Relaxed crystal structures

MgB2N2 (R-3m), relaxed in r2SCAN+rVV10:
{"group": "R-3m", "cell": {"a": 2.654, "c": 17.686}, "sites": [["Mg", "3a", 0, 0, 0], ["B", "6c", 0, 0, 0.4514], ["N", "6c", 0, 0, 0.2502]]}

Sb2B3N3 (P321), relaxed in r2SCAN+rVV10:
{"group": "P321", "cell": {"a": 4.304, "c": 8.858}, "sites": [["Sb", "2d", "1/3", "2/3", 0.4128], ["B", "3e", 0.3335, 0, 0], ["N", "1a", 0, 0, 0], ["N", "2d", "1/3", "2/3", -0.0047]]}

SbB3N3 (P-3), relaxed in r2SCAN+rVV10:
{"group": "P-3", "cell": {"a": 4.318, "c": 11.995}, "sites": [["Sb", "2d", "1/3", "2/3", 0.4358], ["B", "6g", 0.3333, 0, 0.1369], ["N", "6g", 0.6668, 0.0001, 0.1368]]}

LaBN2 (Cmc21), relaxed in r2SCAN+rVV10:
{"group": "Cmc2_1", "cell": {"a": 3.654, "b": 12.902, "c": 4.521}, "sites": [["La", "4a", 0, 0.6491, 0.338], ["B", "4a", 0, 0.0581, -0.1571], ["N", "4a", 0, 0.0344, 0.1578], ["N", "4a", 0, 0.1666, 0.7582]]}

LaBN2 (P21), relaxed in r2SCAN+rVV10:
{"group": "P2_1", "cell": {"a": 3.672, "b": 4.364, "c": 6.587, "beta": 100.18}, "sites": [["La", "2a", 0.6908, 0.338, 0.2954], ["B", "2a", 0.0745, 0.8522, 0.115], ["N", "2a", 0.1349, 0.1655, 0.0509], ["N", "2a", 0.1932, 0.7748, 0.3303]]}

LuBN2 (P21), relaxed in r2SCAN:
{"group": "P2_1", "cell": {"a": 3.392, "b": 4.524, "c": 5.922, "beta": 99.89}, "sites": [["Lu", "2a", 0.6826, 0.338, 0.3035], ["B", "2a", 0.073, 0.7985, 0.1198], ["N", "2a", 0.1241, 0.116, 0.0759], ["N", "2a", 0.2064, 0.6769, 0.3452]]}

NdBN2 (P21), relaxed in r2SCAN+rVV10:
{"group": "P2_1", "cell": {"a": 3.58, "b": 4.325, "c": 6.474, "beta": 99.26}, "sites": [["Nd", "2a", 0.6941, 0.338, 0.2975], ["B", "2a", 0.0769, 0.8484, 0.1151], ["N", "2a", 0.1432, 0.1637, 0.0515], ["N", "2a", 0.2009, 0.7635, 0.3316]]}

LaBN2 (P21), relaxed in r2SCAN:
{"group": "P2_1", "cell": {"a": 3.692, "b": 4.398, "c": 6.588, "beta": 100.53}, "sites": [["La", "2a", 0.6889, 0.338, 0.2954], ["B", "2a", 0.0725, 0.8499, 0.115], ["N", "2a", 0.1283, 0.163, 0.0534], ["N", "2a", 0.1906, 0.7705, 0.3303]]}

SbB3N3 (P3), relaxed in r2SCAN+rVV10:
{"group": "P3", "cell": {"a": 4.317, "c": 12.076}, "sites": [["Sb", "1b", "1/3", "2/3", 0.4385], ["Sb", "1c", "2/3", "1/3", 0.5661], ["B", "3d", 0.6665, -0.0001, 0.1352], ["N", "1a", 0, 0, 0.1362], ["N", "1b", "1/3", "2/3", 0.133], ["N", "1c", "2/3", "1/3", 0.1362], ["N", "3d", 0.6667, -0.0001, 0.8633], ["B", "1a", 0, 0, 0.8634], ["B", "1b", "1/3", "2/3", 0.8634], ["B", "1c", "2/3", "1/3", 0.863]]}

LaB2N3 (P21), relaxed in r2SCAN:
{"group": "P2_1", "cell": {"a": 3.746, "b": 4.408, "c": 9.114, "beta": 99.91}, "sites": [["La", "2a", 0.6898, 0.464, 0.3584], ["B", "2a", 0.1258, -0.0107, 0.2181], ["B", "2a", 0.043, 0.4806, 0.0637], ["N", "2a", 0.1255, 0.3144, 0.1989], ["N", "2a", 0.0412, 0.8122, 0.0766], ["N", "2a", 0.1992, 0.8877, 0.3722]]}
